Relaxed structures from a DFT study of these cases:
- rock-salt MgO with 5 Be for Mg in 16 formula units; lowest arrangement found, stress-free
- wurtzite MgO with 5 Be for Mg in 16 formula units; lowest arrangement found, stress-free
- wurtzite BeO; stress-free

They can include metastable forms, forms that only their symmetry keeps from distorting, and reference structures, such as a clean host or a free molecule. Many lattices were held, and may come from another functional. Learned potentials proposed many of the starting structures, and made any amorphous part.

A crystal, started in the rock salt structure (Be5Mg11O16), loosely relaxed in PBEsol with the lattice free:
{"group": "Cm", "cell": {"a": 8.275, "b": 11.622, "c": 7.143, "beta": 122.71}, "sites": [["Be", "2a", 0.1261, 0, 0.3657], ["Be", "4b", 0.2168, 0.3848, 0.0802], ["Be", "4b", 0.4593, 0.1242, 0.5914], ["Mg", "2a", 0.2484, 0.5, 0.7575], ["Mg", "2a", 0.2529, 0, 0.7611], ["Mg", "2a", 0.4646, 0, 0.2304], ["Mg", "4b", 0.1051, 0.1297, 0.9966], ["Mg", "4b", 0.2418, 0.2385, 0.7386], ["Mg", "4b", 0.3628, 0.3761, 0.4877], ["Mg", "4b", 0.4882, 0.2453, 0.2359], ["O", "2a", 0.2128, 0, 0.2236], ["O", "2a", 0.2186, 0.5, 0.2068], ["O", "2a", 0.4727, 0, 0.6993], ["O", "2a", 0.4748, 0.5, 0.73], ["O", "4b", 0.0983, 0.3743, 0.4931], ["O", "4b", 0.1098, 0.1157, 0.4787], ["O", "4b", 0.2226, 0.2733, 0.2104], ["O", "4b", 0.3426, 0.1243, 0.9879], ["O", "4b", 0.3441, 0.3688, 0.9768], ["O", "4b", 0.4716, 0.2436, 0.7062]]}

A crystal, started in the rock salt structure (5 Be, 11 Mg and 16 O atoms), loosely relaxed in PBEsol with the lattice free:
32
Lattice="4.1973 4.1812 4.1551 4.2203 4.1782 -4.1751 -4.1582 4.139 -4.1521" pbc="T T T"
O 0.079 8.298 -6.58
Mg 2.115 8.262 -6.261
Mg 2.124 6.184 -4.252
O 0.067 5.897 -4.201
Mg -2.004 6.275 -4.155
O 2.351 8.316 -4.208
Be -0.293 4.386 -3.858
Be 3.859 8.026 -3.871
Be 3.912 12.081 -3.915
O 4.232 8.295 -2.369
O 0.088 4.039 -2.323
O 0.07 8.279 -2.291
O 1.987 2.136 -2.08
Mg 2.194 4.224 -2.089
O -2.055 6.192 -2.117
O 2.147 6.245 -2.143
Mg 4.244 6.211 -2.104
Mg 0.053 6.256 -2.104
Mg 2.058 8.336 -2.077
Mg 4.254 10.337 -2.097
O 6.272 10.408 -2.121
Be 0.361 2.52 -1.81
O 0.088 2.399 -0.213
O 4.247 6.086 -0.086
Mg 6.245 6.221 -0.052
O 0.036 6.387 -0.053
O 6.565 8.311 -0.067
O 2.426 4.201 -0.035
Mg 2.131 6.295 -0.004
O 2.373 8.323 -0.038
Be 3.885 4.661 0.44
Mg 2.123 4.175 2.074

A crystal, started in the rock salt structure (Be5Mg11O16), loosely relaxed in PBEsol with the lattice free:
{"group": "Cm", "cell": {"a": 8.417, "b": 11.625, "c": 7.18, "beta": 124.4}, "sites": [["Be", "2a", 0.1674, 0, 0.9147], ["Be", "2a", 0.4085, 0, 0.3884], ["Be", "2a", 0.4166, 0.5, 0.4159], ["Be", "4b", 0.1773, 0.2412, 0.9318], ["Mg", "2a", 0.2548, 0.5, 0.9974], ["Mg", "4b", 0.001, 0.2489, 0.4963], ["Mg", "4b", 0.1153, 0.3755, 0.2413], ["Mg", "4b", 0.1302, 0.1271, 0.2517], ["Mg", "4b", 0.3651, 0.3729, 0.7439], ["Mg", "4b", 0.3813, 0.1207, 0.7544], ["O", "2a", 0.0123, 0, 0.9913], ["O", "2a", 0.0178, 0.5, 0.0005], ["O", "2a", 0.2806, 0.5, 0.5039], ["O", "2a", 0.2901, 0, 0.501], ["O", "4b", 0.0324, 0.2481, 0.0055], ["O", "4b", 0.1496, 0.1227, 0.7941], ["O", "4b", 0.1528, 0.3532, 0.7899], ["O", "4b", 0.2552, 0.2492, 0.5046], ["O", "4b", 0.3948, 0.1182, 0.2776], ["O", "4b", 0.4014, 0.3881, 0.2838]]}

A crystal, started in the rock salt structure (5 Be, 11 Mg and 16 O atoms), loosely relaxed in PBEsol with the lattice free:
32
Lattice="4.2253 4.0547 4.1915 4.0647 4.1681 -4.1445 -4.3162 4.2589 -4.3051" pbc="T T T"
Mg 1.73 8.277 -6.351
Be 0.299 5.773 -5.737
O -0.37 6.305 -4.386
O -2.416 4.389 -4.26
O 1.893 8.319 -4.27
Mg 2.009 10.413 -4.283
O 3.738 6.37 -4.176
Mg 3.862 4.225 -4.114
Be -1.819 5.796 -3.926
Be 2.282 6.779 -3.806
Be 0.42 3.784 -3.717
O -2.223 6.239 -2.425
O -0.225 4.182 -2.327
Mg 0.005 6.259 -2.302
O 1.988 6.547 -2.277
O 4.08 8.457 -2.213
O 1.894 2.242 -2.135
Mg 4.045 6.316 -2.104
Mg 1.988 8.576 -2.064
O 5.931 10.321 -2.147
Mg -0.179 2.127 -2.026
O 3.939 4.22 -2.023
Be 2.528 3.55 -1.593
O -0.088 6.28 -0.324
O 2.082 4.223 -0.194
Mg 0.06 4.264 -0.176
Mg 1.946 6.323 -0.142
O 6.034 8.16 -0.129
Mg 4.143 4.18 0.038
O 4.12 6.339 -0.003
Mg 2.091 4.049 1.959
O 4.119 4.16 2.049

A crystal, started in the rock salt structure (5 Be, 11 Mg and 16 O atoms), loosely relaxed in PBEsol with the lattice free:
32
Lattice="4.1467 4.0511 4.1681 4.029 4.176 -4.1752 -4.2871 4.3165 -4.2929" pbc="T T T"
Mg -0.104 6.455 -6.384
O -0.17 8.485 -6.331
O -2.17 6.433 -6.159
Mg 1.847 8.526 -6.231
Be -0.598 4.754 -4.657
Mg -4.219 4.351 -4.309
O -0.054 6.162 -4.249
Mg 2.018 6.243 -4.234
O 1.928 8.255 -4.215
Mg -0.181 8.412 -4.226
Mg 3.951 8.425 -4.192
Mg 1.813 8.544 -2.287
O -1.942 2.189 -2.154
Mg -0.183 6.249 -2.191
O -0.138 8.257 -2.195
O -0.121 4.135 -2.101
Mg 1.988 4.152 -2.116
O 2.006 6.238 -1.999
Mg 4.05 6.267 -2.019
O 3.987 8.412 -2.015
O 6.092 6.245 -1.718
Be 1.71 6.638 -0.471
Be 1.555 2.451 -0.449
Be 5.704 6.72 -0.25
O 0.229 6.289 -0.072
O 2.099 8.186 -0.126
O 1.998 3.913 -0.001
O 6.22 8.195 0.02
O 0.124 2.079 0.122
O 4.233 6.228 0.118
Be 3.632 6.734 1.482
Mg 2.137 4.164 2.021

A crystal, started in the rock salt structure (5 Be, 11 Mg and 16 O atoms), loosely relaxed in PBEsol with the lattice free:
32
Lattice="4.1937 3.9228 4.4245 4.1817 4.0004 -4.49 -4.2453 4.052 -4.5021" pbc="T T T"
O -0.035 7.93 -6.724
O 2.345 8.224 -4.841
Mg 4.132 11.839 -4.497
O 2.067 4.143 -4.352
O 0.151 6.43 -4.37
Mg -0.036 4.321 -4.32
Mg 2.216 6.22 -4.348
Be 1.549 9.354 -4.116
Be -0.49 6.671 -2.953
O 1.948 9.801 -2.656
Mg 4.145 9.822 -2.504
Mg -2.133 4.008 -2.386
Mg 2.018 3.993 -2.369
O 2.27 6.005 -2.266
O -0.039 4.068 -2.237
Mg 4.229 5.986 -2.196
Mg -0.02 1.949 -2.103
O -0.099 7.868 -2.05
Mg 2.074 7.913 -1.91
O 4.197 7.971 -1.885
Mg 6.213 7.987 -1.865
Be -0.381 4.67 -0.771
Be 3.883 3.819 -0.56
O 2.258 3.767 -0.348
O 4.29 5.447 -0.062
O 0.139 1.984 0.023
O 0.186 5.826 0.025
Mg 2.168 5.792 -0.04
O 2.14 7.841 0.052
Be 1.57 2.525 0.295
O 2.171 2.162 1.762
O 2.145 5.896 2.179

A crystal, started in the rock salt structure (5 Be, 11 Mg and 16 O atoms), relaxed in PBEsol with the lattice free:
32
Lattice="4.202 3.9985 4.1552 4.0421 4.147 -4.1439 -4.3607 4.3056 -4.3038" pbc="T T T"
Be -0.675 6.83 -6.689
O -0.096 8.242 -6.354
O -2.133 6.321 -6.219
O 1.861 10.365 -6.178
Be -0.616 4.756 -4.74
Be 1.5 6.536 -4.711
Mg -4.233 4.379 -4.274
Mg -0.27 8.232 -4.273
O 0.026 6.13 -4.239
O 1.91 8.051 -4.242
Mg 4.006 8.257 -4.087
O 2.11 4.137 -4.013
O 3.921 10.337 -4.018
Be 1.49 4.651 -2.698
Mg -2.063 4.217 -2.254
Mg 1.93 8.088 -2.193
Mg -0.03 2.091 -2.09
O 0.072 4.187 -2.053
Mg -0.192 6.237 -2.118
O -0.101 8.252 -2.148
O -2.033 2.086 -2.013
O 1.951 6.026 -2.041
Mg 4.115 6.057 -2.013
O 4.003 8.134 -1.99
Mg 6.1 8.143 -1.916
Be 1.777 2.516 -0.421
O 2.166 8.163 -0.124
O 0.321 2.067 -0.03
Mg 2.092 6.051 0.022
O 2.077 3.945 0.147
O 4.145 5.905 0.066
Mg 6.121 6.112 0.089

A crystal, started in the rock salt structure (5 Be, 11 Mg and 16 O atoms), relaxed in r2SCAN+rVV10 with the lattice free:
32
Lattice="4.181 3.9771 4.136 4.0188 4.1288 -4.1255 -4.3426 4.2904 -4.2878" pbc="T T T"
Be -0.691 6.817 -6.675
O -0.1 8.207 -6.326
O -2.131 6.295 -6.197
O 1.847 10.319 -6.155
Be -0.619 4.741 -4.723
Be 1.48 6.523 -4.704
Mg -4.21 4.364 -4.258
Mg -0.276 8.198 -4.251
O 0.027 6.103 -4.216
O 1.894 8.028 -4.225
Mg 3.982 8.222 -4.067
O 2.102 4.103 -3.989
O 3.897 10.292 -4.008
Be 1.479 4.633 -2.693
Mg -2.05 4.2 -2.249
Mg 1.919 8.05 -2.185
Mg -0.19 6.209 -2.106
O -0.103 8.216 -2.141
O -2.022 2.079 -2.004
O 0.069 4.168 -2.042
O 1.941 5.999 -2.034
Mg 4.093 6.027 -2.004
O 3.981 8.096 -1.982
Mg 6.07 8.101 -1.904
Be 1.757 2.513 -0.425
O 2.15 8.124 -0.126
O 0.315 2.058 -0.03
Mg 2.08 6.022 0.021
O 2.065 3.927 0.147
O 4.121 5.876 0.064
Mg 6.088 6.069 0.085
Mg 4.151 6.058 2.054

A crystal, started in the rock salt structure (5 Be, 11 Mg and 16 O atoms), relaxed in LDA with the lattice free:
32
Lattice="4.1495 3.9574 4.1079 3.9984 4.0958 -4.0955 -4.2994 4.2455 -4.2465" pbc="T T T"
Be -0.646 6.726 -6.595
O -0.088 8.136 -6.272
O -2.103 6.234 -6.144
O 1.849 10.237 -6.106
Be -0.593 4.681 -4.669
Be 1.501 6.443 -4.639
Mg -4.173 4.312 -4.214
O 0.027 6.056 -4.185
O 1.897 7.958 -4.187
Mg -0.254 8.129 -4.217
O 2.085 4.092 -3.972
Mg 3.968 8.155 -4.037
O 3.885 10.212 -3.97
Be 1.482 4.588 -2.655
Mg -2.033 4.158 -2.218
Mg 1.915 7.999 -2.16
Mg -0.021 2.063 -2.064
Mg -0.18 6.16 -2.089
O -0.095 8.154 -2.118
O -2.008 2.06 -1.988
O 0.074 4.133 -2.026
O 1.933 5.958 -2.017
Mg 4.067 5.985 -1.993
O 3.962 8.043 -1.965
Mg 6.035 8.049 -1.897
Be 1.764 2.474 -0.405
O 2.139 8.067 -0.115
O 0.312 2.04 -0.024
Mg 2.068 5.981 0.026
O 2.052 3.901 0.142
O 4.096 5.845 0.062
Mg 6.053 6.041 0.088

A crystal, started in the wurtzite structure (5 Be, 11 Mg and 16 O atoms), loosely relaxed in PBEsol with the lattice free:
32
Lattice="6.5147 -0.0068 -0.004 -0.0092 5.467 4.375 0.0027 -5.4861 4.3957" pbc="T T T"
O 1.395 -1.045 1.577
O 3.25 1.796 1.847
O 0.097 2.122 1.751
O 5.068 -1.111 1.89
Mg 1.563 0.845 1.94
Mg 3.134 -1.827 2.003
Mg 5.01 0.973 1.953
Be 0.138 -1.788 2.238
O 0.257 -1.648 3.837
O 0.238 3.746 3.783
O 1.612 0.687 3.881
O 1.621 -4.821 3.975
O 4.953 -4.526 4.082
Mg 0.124 -3.552 4.139
O 3.073 -1.685 4.1
O 4.969 1.007 4.128
O 3.079 3.745 4.072
Mg 3.212 -3.688 4.172
Mg 4.973 -0.962 4.191
Mg 3.177 1.753 4.163
Mg 4.969 4.47 4.157
Mg 0.186 1.889 4.324
Be 1.554 4.501 4.346
Be 1.546 -0.82 4.412
O 1.399 -0.741 6.058
O 5.049 -1.058 6.271
O 3.056 1.626 6.317
Mg 3.133 -1.725 6.361
Mg 4.963 0.921 6.364
O 0.225 1.912 6.355
Be 0.085 -1.739 6.567
Be 1.588 0.809 6.654

A crystal, started in the wurtzite structure (5 Be, 11 Mg and 16 O atoms), relaxed in PBEsol with the lattice free:
32
Lattice="6.5392 -0.0126 0.0052 -0.0068 5.4532 4.3953 0.0151 -5.4492 4.3904" pbc="T T T"
O 1.408 -0.81 1.669
O 0.274 1.73 1.765
O 3.107 1.655 1.888
Mg 3.123 -1.775 1.972
O 5.1 -1.131 1.953
Mg 5.014 0.903 1.968
Be 1.566 0.79 2.182
Be 0.152 -1.739 2.278
O 1.625 0.672 3.78
O 0.257 3.726 3.898
O 0.252 -1.694 3.977
O 3.07 -1.727 4.037
O 4.959 -4.5 4.106
Mg 0.191 -3.673 4.128
O 4.985 1.009 4.106
Mg 3.187 -3.709 4.232
Mg 4.929 -0.968 4.152
Mg 3.179 1.729 4.186
O 3.088 3.722 4.15
Mg 4.995 4.432 4.215
Mg 0.2 1.847 4.325
Be 1.666 -0.822 4.354
Be 1.544 4.558 4.425
O 1.649 -0.613 5.956
O 4.919 -1.002 6.245
Mg 0.157 -1.769 6.33
O 3.099 1.7 6.269
Mg 3.139 -1.767 6.441
Mg 4.955 0.979 6.385
O 0.246 1.964 6.357
Be 1.727 0.848 6.62
O 1.68 0.611 8.215

A crystal, started in the wurtzite structure (5 Be, 11 Mg and 16 O atoms), loosely relaxed in r2SCAN+rVV10 with the lattice free:
32
Lattice="6.5212 -0.0159 0.005 -0.0097 5.4425 4.3561 0.0177 -5.438 4.3507" pbc="T T T"
O 1.407 -0.815 1.663
O 0.268 1.724 1.758
Mg 3.12 -1.775 1.944
O 5.082 -1.125 1.936
Mg 4.996 0.896 1.94
O 3.105 1.654 1.875
Be 1.553 0.783 2.169
Be 0.15 -1.737 2.26
O 1.619 0.674 3.759
O 0.25 3.722 3.859
O 0.244 -1.694 3.961
O 3.066 -1.726 4.004
O 4.947 -4.493 4.071
Mg 0.189 -3.665 4.085
Mg 4.914 -0.965 4.109
O 4.969 1.002 4.072
Mg 3.173 1.727 4.137
O 3.083 3.709 4.112
Mg 3.185 -3.7 4.185
Mg 4.976 4.425 4.159
Be 1.665 -0.815 4.324
Mg 0.193 1.85 4.274
Be 1.527 4.552 4.386
O 1.653 -0.62 5.917
O 4.907 -1 6.195
O 3.093 1.696 6.217
Mg 0.155 -1.768 6.258
Mg 4.942 0.975 6.315
O 0.232 1.965 6.298
Mg 3.139 -1.772 6.374
Be 1.737 0.832 6.568
O 1.675 0.616 8.154

A crystal, started in the wurtzite structure (5 Be, 11 Mg and 16 O atoms), loosely relaxed in LDA with the lattice free:
32
Lattice="6.4871 -0.0107 0.0056 -0.0049 5.412 4.3161 0.0138 -5.4083 4.3117" pbc="T T T"
O 1.398 -0.808 1.65
O 0.267 1.714 1.754
Mg 3.103 -1.758 1.929
O 5.059 -1.124 1.922
Mg 4.968 0.893 1.921
O 3.081 1.642 1.858
Be 1.557 0.78 2.14
Be 0.152 -1.73 2.235
O 1.616 0.665 3.722
O 0.256 3.702 3.829
O 0.249 -1.685 3.924
O 4.921 -4.464 4.04
O 3.048 -1.713 3.978
O 4.943 0.999 4.042
Mg 3.163 -3.68 4.136
Mg 0.187 -3.646 4.056
Mg 4.889 -0.96 4.073
Mg 3.153 1.721 4.103
O 3.063 3.695 4.077
Mg 4.953 4.401 4.114
Mg 0.196 1.836 4.219
Be 1.655 -0.814 4.28
Be 1.533 4.523 4.343
O 1.638 -0.605 5.862
O 4.879 -0.991 6.148
Mg 0.156 -1.755 6.199
O 3.077 1.692 6.17
O 0.249 1.951 6.241
Mg 3.114 -1.757 6.309
Mg 4.921 0.977 6.255
Be 1.708 0.847 6.502
O 1.665 0.609 8.082
